Relaxed surfaces of SnO2 (P42/mnm)

Miller indices refer to the conventional cell with roughly a = 4.7 Å, c = 3.2 Å. A slab's termination, or an adsorbate's site, needn't be the most stable one. Unless it was free, the lattice is the bulk crystal's, which may come from another functional.

A (101) slab (20 O and 10 Sn atoms), relaxed in r2SCAN:
30
Lattice="4.763 0 0 0 5.7389 0 0 0 26.5336" pbc="T T F"
O 3.876 0.089 7.133
O 3.269 2.958 7.133
Sn 4.581 1.712 8
Sn 2.564 4.581 8
O 1.473 0.554 8.692
O 0.908 3.423 8.692
O 3.848 1.894 9.88
O 3.297 4.764 9.88
Sn 2.347 0.705 10.605
Sn 0.035 3.574 10.605
O 1.474 2.379 11.411
O 0.907 5.249 11.411
O 3.27 0.804 12.469
O 3.875 3.674 12.469
Sn 2.381 2.488 13.267
Sn 0 5.358 13.267
O 0.888 1.303 14.065
O 1.493 4.172 14.065
O 3.288 2.597 15.123
O 3.856 5.467 15.123
Sn 4.728 1.402 15.929
Sn 2.416 4.272 15.929
O 1.466 0.213 16.654
O 0.915 3.082 16.654
O 3.855 1.553 17.841
O 3.29 4.423 17.841
Sn 2.199 0.395 18.534
Sn 0.182 3.265 18.534
O 1.494 2.018 19.401
O 0.887 4.888 19.401

A (211) slab (24 O and 12 Sn atoms), relaxed in r2SCAN:
36
Lattice="5.7389 0 0 2.1671 7.1361 0 0 0 24.232" pbc="T T F"
O 2.161 2.179 6.944
O 5.183 1.456 7.614
Sn 1.175 0.523 7.777
O 4.775 6.359 7.758
Sn 2.085 3.841 7.897
O 1.973 5.84 7.975
O 6.098 3.973 8.883
Sn 6.029 5.99 9.306
Sn 5.01 2.301 9.432
O 3.383 3.578 9.352
O 1.041 1.232 9.684
O 3.831 0.763 10.043
O 4.47 5.919 10.705
O 7.333 5.556 10.996
Sn 2.184 0.762 11.293
O 4.903 3.106 11.342
Sn 3.277 4.366 11.303
O 2.07 2.778 11.795
O 0.478 0.757 12.437
O 3.385 0.428 12.89
Sn 6.104 2.773 12.939
Sn 7.178 6.305 12.929
O 3.121 5.115 13.236
O 5.984 4.752 13.527
O 4.457 2.772 14.189
O 1.507 2.303 14.548
Sn 3.277 1.234 14.8
Sn 4.426 4.681 14.926
O 7.071 7.093 14.88
O 4.357 6.698 15.349
O 2.742 4.831 16.257
Sn 2.63 6.83 16.335
Sn 1.373 3.012 16.455
O 5.68 4.312 16.474
O 3.104 2.079 16.618
O 6.126 1.356 17.288
